Relaxed crystal structures

PdCu2Se (Cmcm), relaxed in r2SCAN:
{"group": "Cmcm", "cell": {"a": 7.071, "b": 5.748, "c": 6.096}, "sites": [["Pd", "4a", 0, 0, 0], ["Cu", "8g", 0.184, 0.3111, 0.25], ["Se", "4c", 0, 0.6681, 0.25]]}

PtAg2Se (Cmcm), relaxed in r2SCAN:
{"group": "Cmcm", "cell": {"a": 8.486, "b": 6.111, "c": 5.796}, "sites": [["Pt", "4a", 0, 0, 0], ["Ag", "8g", 0.1934, 0.2957, 0.25], ["Se", "4c", 0, 0.6815, 0.25]]}
